Relaxed structures from a DFT study of EtSH adsorbed on chlorinated rutile TiO2(110), with 2.6 terminal Cl and 2.6 bridging Cl per nm²

They can include metastable forms and reference structures, such as a clean host or a free molecule. Learned potentials proposed many of the starting structures, and made any amorphous part.

A slab (C2Cl6H18O75STi36), relaxed in r2SCAN+rVV10 with the first 54 atoms held:
138
Lattice="10.9719 0 0 3.3121 10.4601 0 0 0 32" pbc="T T F"
H 0.694 0.504 5
H 3.074 2.247 5
H 5.455 3.991 5
H 7.835 5.734 5
H 10.216 7.477 5
H 12.597 9.221 5
H 6.2 1.511 5.433
O 2.484 1.582 5.391
O 4.865 3.325 5.391
H 8.581 3.255 5.433
H 10.962 4.998 5.433
O 7.245 5.068 5.391
H 2.371 6.741 5.433
O 9.626 6.812 5.391
H 4.751 8.485 5.433
O 12.007 8.555 5.391
H 7.132 10.228 5.433
O 3.415 10.299 5.391
O 6.676 0.872 6.001
O 9.057 2.615 6.001
O 11.438 4.358 6.001
O 2.846 6.102 6.001
O 5.227 7.845 6.001
O 7.608 9.588 6.001
Ti 0 0 7.27
Ti 5.486 0 7.27
O 9.032 0.152 7.27
O 4.321 1.591 7.27
Ti 2.381 1.743 7.27
Ti 7.867 1.743 7.27
O 11.413 1.895 7.27
O 6.701 3.335 7.27
Ti 4.761 3.487 7.27
Ti 10.247 3.487 7.27
O 2.821 3.639 7.27
O 9.082 5.078 7.27
Ti 1.656 5.23 7.27
Ti 7.142 5.23 7.27
O 5.202 5.382 7.27
O 11.463 6.821 7.27
Ti 4.037 6.973 7.27
Ti 9.523 6.973 7.27
O 7.583 7.125 7.27
O 2.871 8.565 7.27
Ti 6.417 8.717 7.27
Ti 11.903 8.717 7.27
O 9.963 8.869 7.27
O 5.252 10.308 7.27
O 6.676 0.872 8.538
O 9.057 2.615 8.538
O 11.438 4.358 8.538
O 2.846 6.102 8.538
O 5.227 7.845 8.538
O 7.608 9.588 8.538
O 2.417 1.743 9.297
O 4.763 3.455 9.293
O 7.165 5.217 9.272
O 9.557 6.977 9.292
O 11.906 8.7 9.282
O 3.338 10.455 9.269
Ti 5.911 4.308 10.442
Ti 13.094 9.558 10.39
O 8.626 0.711 10.528
Ti 1.284 0.917 10.473
O 10.999 2.453 10.532
Ti 9.073 2.617 10.546
O 7.138 2.751 10.546
O 2.417 4.201 10.537
O 9.505 4.489 10.541
O 4.801 5.945 10.521
Ti 2.858 6.092 10.547
Ti 8.378 6.125 10.457
O 11.897 6.246 10.538
O 7.183 7.689 10.527
O 3.302 7.989 10.533
Ti 7.611 9.588 10.525
O 5.688 9.73 10.54
Ti 6.696 0.85 10.568
O 4.765 1.008 10.572
Ti 11.463 4.348 10.586
Ti 5.239 7.828 10.641
O 9.565 9.439 10.55
Ti 3.597 2.616 10.732
Ti 10.699 7.803 10.661
O 2.379 1.719 11.845
O 4.799 3.498 11.834
O 7.161 5.22 11.763
O 9.529 6.958 11.823
O 11.933 8.725 11.829
O 14.279 10.456 11.765
O 11.468 4.362 12.499
O 2.857 6.086 12.493
O 5.241 7.832 12.538
O 7.613 9.567 12.509
O 6.718 0.869 12.584
O 9.068 2.584 12.565
Ti 7.154 5.224 13.526
Ti 3.328 10.45 13.528
Ti 7.888 1.757 13.685
Ti 11.883 8.726 13.729
O 11.41 1.863 13.827
O 6.745 3.342 13.836
Ti 10.408 3.57 13.844
O 9.078 5.064 13.8
O 5.256 5.389 13.785
Ti 3.936 6.903 13.781
O 7.577 7.08 13.818
O 2.902 8.581 13.812
Ti 6.478 8.735 13.807
O 5.22 10.268 13.82
O 9.072 0.154 13.887
O 4.341 1.596 13.873
O 2.853 3.595 13.868
O 11.469 6.85 13.874
O 9.987 8.856 13.851
Ti 8.689 10.394 13.885
Ti 2.383 1.722 14.023
Ti 4.786 3.512 14.021
Ti 1.698 5.225 13.956
Ti 9.527 6.931 14.015
O 11.475 4.366 15.028
O 2.868 6.11 15.016
O 7.587 9.556 14.999
Cl 9.085 2.705 15.648
Cl 6.671 0.806 15.66
Cl 5.264 7.782 15.665
H 3.341 9.639 16.008
Cl 2.251 1.593 16.243
Cl 4.889 3.694 16.233
Cl 9.42 6.871 16.241
H 12.787 7.558 16.446
S 12.116 8.728 16.382
H 9.821 0.371 16.617
C 13.527 9.823 16.747
C 3.105 9.608 18.143
H 3.484 8.592 18.264
H 3.932 10.3 18.309
H 13.313 9.788 18.899

A slab (C2Cl6H18O75STi36), relaxed in r2SCAN+rVV10 with the first 54 atoms held:
138
Lattice="10.9719 0 0 3.3121 10.4601 0 0 0 32" pbc="T T F"
H 0.694 0.504 5
H 3.074 2.247 5
H 5.455 3.991 5
H 7.835 5.734 5
H 10.216 7.477 5
H 12.597 9.221 5
H 6.2 1.511 5.433
O 2.484 1.582 5.391
O 4.865 3.325 5.391
H 8.581 3.255 5.433
H 10.962 4.998 5.433
O 7.245 5.068 5.391
H 2.371 6.741 5.433
O 9.626 6.812 5.391
H 4.751 8.485 5.433
O 12.007 8.555 5.391
H 7.132 10.228 5.433
O 3.415 10.299 5.391
O 6.676 0.872 6.001
O 9.057 2.615 6.001
O 11.438 4.358 6.001
O 2.846 6.102 6.001
O 5.227 7.845 6.001
O 7.608 9.588 6.001
Ti 0 0 7.27
Ti 5.486 0 7.27
O 9.032 0.152 7.27
O 4.321 1.591 7.27
Ti 2.381 1.743 7.27
Ti 7.867 1.743 7.27
O 11.413 1.895 7.27
O 6.701 3.335 7.27
Ti 4.761 3.487 7.27
Ti 10.247 3.487 7.27
O 2.821 3.639 7.27
O 9.082 5.078 7.27
Ti 1.656 5.23 7.27
Ti 7.142 5.23 7.27
O 5.202 5.382 7.27
O 11.463 6.821 7.27
Ti 4.037 6.973 7.27
Ti 9.523 6.973 7.27
O 7.583 7.125 7.27
O 2.871 8.565 7.27
Ti 6.417 8.717 7.27
Ti 11.903 8.717 7.27
O 9.963 8.869 7.27
O 5.252 10.308 7.27
O 6.676 0.872 8.538
O 9.057 2.615 8.538
O 11.438 4.358 8.538
O 2.846 6.102 8.538
O 5.227 7.845 8.538
O 7.608 9.588 8.538
O 2.417 1.743 9.297
O 4.763 3.455 9.293
O 7.165 5.218 9.272
O 9.559 6.977 9.292
O 11.906 8.7 9.283
O 3.337 10.455 9.27
Ti 5.909 4.309 10.442
Ti 13.093 9.56 10.391
O 8.627 0.712 10.53
Ti 1.284 0.917 10.473
O 10.998 2.452 10.532
Ti 9.074 2.618 10.544
O 7.138 2.751 10.544
O 2.418 4.201 10.538
O 9.506 4.49 10.541
O 4.802 5.945 10.523
Ti 2.859 6.093 10.549
Ti 8.378 6.124 10.456
O 11.896 6.245 10.54
O 7.183 7.689 10.527
O 3.301 7.989 10.531
O 9.566 9.439 10.55
Ti 7.613 9.585 10.522
O 5.69 9.731 10.539
Ti 6.695 0.852 10.568
O 4.764 1.008 10.571
Ti 11.464 4.348 10.589
Ti 5.237 7.831 10.642
Ti 3.596 2.615 10.732
Ti 10.7 7.803 10.661
O 2.378 1.718 11.845
O 4.799 3.498 11.834
O 7.166 5.216 11.762
O 9.526 6.963 11.825
O 11.936 8.723 11.831
O 3.311 10.45 11.768
O 11.468 4.355 12.499
O 2.857 6.091 12.493
O 5.238 7.838 12.538
O 7.617 9.566 12.508
O 6.714 0.872 12.582
O 9.066 2.59 12.564
Ti 7.157 5.22 13.525
Ti 3.33 10.45 13.53
Ti 7.895 1.753 13.68
Ti 11.897 8.71 13.732
O 11.407 1.86 13.831
O 6.744 3.342 13.836
Ti 10.411 3.57 13.848
O 9.08 5.068 13.811
O 5.258 5.389 13.78
O 11.463 6.84 13.849
Ti 3.944 6.893 13.788
O 7.578 7.081 13.809
O 2.907 8.587 13.839
Ti 6.476 8.737 13.807
O 5.222 10.268 13.822
O 9.064 0.153 13.871
O 4.339 1.595 13.872
O 2.852 3.594 13.866
O 10 8.865 13.866
Ti 8.691 10.39 13.878
Ti 2.384 1.725 14.026
Ti 4.788 3.509 14.02
Ti 1.699 5.228 13.961
Ti 9.524 6.935 14.005
O 11.475 4.365 15.03
O 2.876 6.103 15.011
O 7.59 9.556 14.997
Cl 9.084 2.699 15.649
Cl 6.65 0.831 15.665
Cl 5.285 7.766 15.664
H 9.934 0.29 16.133
Cl 2.252 1.59 16.245
Cl 4.883 3.703 16.23
Cl 9.422 6.909 16.239
S 12.245 8.577 16.375
H 3.456 9.443 16.427
C 13.477 9.875 16.742
H 11.157 9.265 16.765
C 13.509 10.243 18.212
H 10.976 0.531 18.372
H 9.245 0.213 18.53
H 13.726 9.376 18.835

A slab (C2Cl6H18O75STi36), relaxed in r2SCAN+rVV10 with the first 54 atoms held:
138
Lattice="10.9719 0 0 3.3121 10.4601 0 0 0 32" pbc="T T F"
H 0.694 0.504 5
H 3.074 2.247 5
H 5.455 3.991 5
H 7.835 5.734 5
H 10.216 7.477 5
H 12.597 9.221 5
H 6.2 1.511 5.433
O 2.484 1.582 5.391
O 4.865 3.325 5.391
H 8.581 3.255 5.433
H 10.962 4.998 5.433
O 7.245 5.068 5.391
H 2.371 6.741 5.433
O 9.626 6.812 5.391
H 4.751 8.485 5.433
O 12.007 8.555 5.391
H 7.132 10.228 5.433
O 3.415 10.299 5.391
O 6.676 0.872 6.001
O 9.057 2.615 6.001
O 11.438 4.358 6.001
O 2.846 6.102 6.001
O 5.227 7.845 6.001
O 7.608 9.588 6.001
Ti 0 0 7.27
Ti 5.486 0 7.27
O 9.032 0.152 7.27
O 4.321 1.591 7.27
Ti 2.381 1.743 7.27
Ti 7.867 1.743 7.27
O 11.413 1.895 7.27
O 6.701 3.335 7.27
Ti 4.761 3.487 7.27
Ti 10.247 3.487 7.27
O 2.821 3.639 7.27
O 9.082 5.078 7.27
Ti 1.656 5.23 7.27
Ti 7.142 5.23 7.27
O 5.202 5.382 7.27
O 11.463 6.821 7.27
Ti 4.037 6.973 7.27
Ti 9.523 6.973 7.27
O 7.583 7.125 7.27
O 2.871 8.565 7.27
Ti 6.417 8.717 7.27
Ti 11.903 8.717 7.27
O 9.963 8.869 7.27
O 5.252 10.308 7.27
O 6.676 0.872 8.538
O 9.057 2.615 8.538
O 11.438 4.358 8.538
O 2.846 6.102 8.538
O 5.227 7.845 8.538
O 7.608 9.588 8.538
O 2.417 1.745 9.295
O 4.764 3.457 9.292
O 7.165 5.221 9.273
O 9.556 6.977 9.294
O 11.904 8.703 9.286
O 3.334 10.455 9.27
Ti 5.908 4.311 10.444
Ti 13.094 9.561 10.392
O 8.627 0.712 10.534
Ti 1.284 0.92 10.474
O 10.998 2.453 10.533
Ti 9.072 2.622 10.547
O 7.137 2.752 10.542
O 2.417 4.203 10.539
O 9.505 4.491 10.539
O 4.801 5.947 10.523
Ti 2.857 6.096 10.543
Ti 8.374 6.126 10.457
O 11.893 6.245 10.535
O 7.183 7.69 10.529
O 3.3 7.992 10.529
Ti 7.612 9.589 10.524
O 5.688 9.732 10.536
Ti 6.697 0.852 10.569
O 4.764 1.01 10.569
Ti 11.463 4.349 10.591
Ti 5.238 7.833 10.641
O 9.564 9.439 10.552
Ti 3.596 2.616 10.73
Ti 10.698 7.803 10.661
O 2.38 1.72 11.838
O 4.801 3.5 11.833
O 7.168 5.214 11.764
O 9.528 6.963 11.832
O 11.931 8.714 11.838
O 3.309 10.452 11.769
O 11.462 4.364 12.5
O 2.849 6.1 12.486
O 5.236 7.841 12.535
O 7.611 9.572 12.506
O 6.713 0.873 12.581
O 9.065 2.597 12.564
Ti 7.16 5.22 13.527
Ti 3.323 10.458 13.531
Ti 7.901 1.748 13.682
Ti 11.914 8.695 13.736
O 11.41 1.869 13.815
O 6.747 3.345 13.842
O 9.079 5.075 13.824
O 5.26 5.395 13.779
Ti 3.953 6.888 13.779
O 7.566 7.087 13.805
O 2.899 8.588 13.831
Ti 6.469 8.747 13.812
O 5.219 10.278 13.812
O 9.063 0.155 13.863
O 4.34 1.601 13.866
O 2.854 3.598 13.854
Ti 10.396 3.585 13.859
Ti 1.706 5.216 13.945
O 11.46 6.846 13.895
O 9.995 8.864 13.867
Ti 8.688 10.4 13.872
Ti 2.37 1.727 14.027
Ti 4.791 3.501 14.014
Ti 9.51 6.965 14.006
O 11.48 4.371 15.033
O 2.887 6.088 14.996
O 7.587 9.562 14.995
Cl 9.114 2.65 15.646
Cl 6.642 0.841 15.654
Cl 5.236 7.822 15.663
Cl 2.251 1.601 16.238
Cl 4.874 3.712 16.227
Cl 9.329 6.916 16.248
S 12.248 8.921 16.402
H 12.017 6.559 16.811
H 10.956 9.057 16.751
H 2.651 7.186 17.193
C 12.555 7.363 17.309
C 12.15 7.509 18.762
H 11.078 7.691 18.855
H 12.686 8.325 19.247
H 12.381 6.582 19.291
